Relaxed point defects in CsAgBr2 (Cmcm)

Each is one defect in a periodic cell, named by the atoms that it adds and removes. Nearby atoms may have rearranged, and its site needn't be the most stable one. Unless it was free, the lattice is the bulk crystal's, which may come from another functional.

One Br vacancy (Ag16Br31Cs16, net moment 1 μB), relaxed in r2SCAN+rVV10:
63
Lattice="9.1044 0 -5.8385 -18.2088 0 0 0 19.8926 0" pbc="T T T"
Br 0 1.242 -4.379
Br -9.104 1.339 -4.379
Br -4.509 1.346 -4.379
Br 4.509 1.346 -4.379
Ag 0 3.916 -4.379
Ag -9.104 3.979 -4.379
Ag -4.57 3.995 -4.379
Ag 4.57 3.995 -4.379
Br -11.365 5.515 -4.379
Br -6.844 5.515 -4.379
Br -2.27 5.485 -4.379
Br 2.27 5.485 -4.379
Cs -4.564 8.312 -4.379
Cs 0 8.265 -4.379
Cs 4.564 8.312 -4.379
Cs -9.104 8.351 -4.379
Br -2.31 11.327 -4.379
Br 2.31 11.327 -4.379
Br -11.312 11.455 -4.379
Br -6.897 11.455 -4.379
Ag -2.223 13.955 -4.379
Ag 2.223 13.955 -4.379
Ag -10.678 14.08 -4.379
Ag -7.531 14.08 -4.379
Br -4.548 15.257 -4.379
Br 0 15.336 -4.379
Br 4.548 15.257 -4.379
Cs -2.22 18.035 -4.379
Cs 2.22 18.035 -4.379
Cs -6.647 18.253 -4.379
Cs 6.647 18.253 -4.379
Ag -9.104 15.865 -2.9
Br -9.104 18.261 -1.673
Br -11.235 14.566 -1.613
Br -6.973 14.566 -1.613
Cs -15.94 1.624 -1.452
Cs -11.373 1.624 -1.468
Cs -6.835 1.624 -1.468
Cs -2.269 1.624 -1.452
Br -13.657 4.437 -1.46
Br -4.552 4.437 -1.46
Br 0 4.427 -1.48
Ag -11.377 5.971 -1.453
Ag -6.831 5.971 -1.453
Ag -2.273 5.971 -1.466
Ag 2.273 5.971 -1.466
Br -15.923 8.62 -1.46
Br -11.39 8.62 -1.46
Br -6.818 8.62 -1.46
Br -2.286 8.62 -1.46
Cs 0 11.647 -1.53
Cs -13.657 11.821 -1.46
Cs -4.552 11.821 -1.46
Ag -13.657 15.824 -1.46
Ag -4.552 15.824 -1.46
Br -13.657 18.491 -1.46
Br -4.552 18.491 -1.46
Br -9.104 4.427 -1.44
Cs -9.104 11.647 -1.389
Br -16.078 14.566 -1.307
Br -2.131 14.566 -1.307
Br 0 18.261 -1.246
Ag 0 15.865 -0.02
